Relaxed surfaces of Zr2TiN (P63/mmc)

Miller indices refer to the conventional cell with roughly a = 3.2 Å, c = 14.9 Å. A slab's termination, or an adsorbate's site, needn't be the most stable one. Unless it was free, the lattice is the bulk crystal's, which may come from another functional.

A (0001) slab with CO added as an adsorbate (CN8OTi8Zr16, net moment 2.7 μB), relaxed in r2SCAN with the first 16 atoms held:
34
Lattice="6.4059 0 0 -3.2029 5.5477 0 0 0 27.6885" pbc="T T F"
Zr 1.601 0.925 6.282
Zr 4.804 0.925 6.282
Zr 0 3.698 6.282
Zr 3.203 3.698 6.282
N 0 0 7.562
N 3.203 0 7.562
N -1.601 2.774 7.562
N 1.601 2.774 7.562
Zr 0 1.849 8.871
Zr 3.203 1.849 8.871
Zr -1.601 4.623 8.871
Zr 1.601 4.623 8.871
Ti 1.601 0.925 11.362
Ti 4.804 0.925 11.362
Ti 0 3.698 11.362
Ti 3.203 3.698 11.362
Zr -0.005 1.847 13.833
Zr 3.195 1.845 13.841
Zr -1.605 4.62 13.833
Zr 1.596 4.62 13.831
N -1.595 2.778 15.145
N 3.191 0.007 15.165
N 1.602 2.76 15.165
N 3.195 5.543 15.159
Zr 1.576 0.91 16.506
Zr 4.796 0.94 16.49
Zr 0.025 3.713 16.492
Zr 3.211 3.683 16.49
Ti 3.07 1.772 18.923
Ti -0.175 1.938 18.902
Ti -1.612 4.427 18.902
Ti 1.82 4.749 18.866
C 1.445 0.834 19.516
O 0.259 0.15 19.866
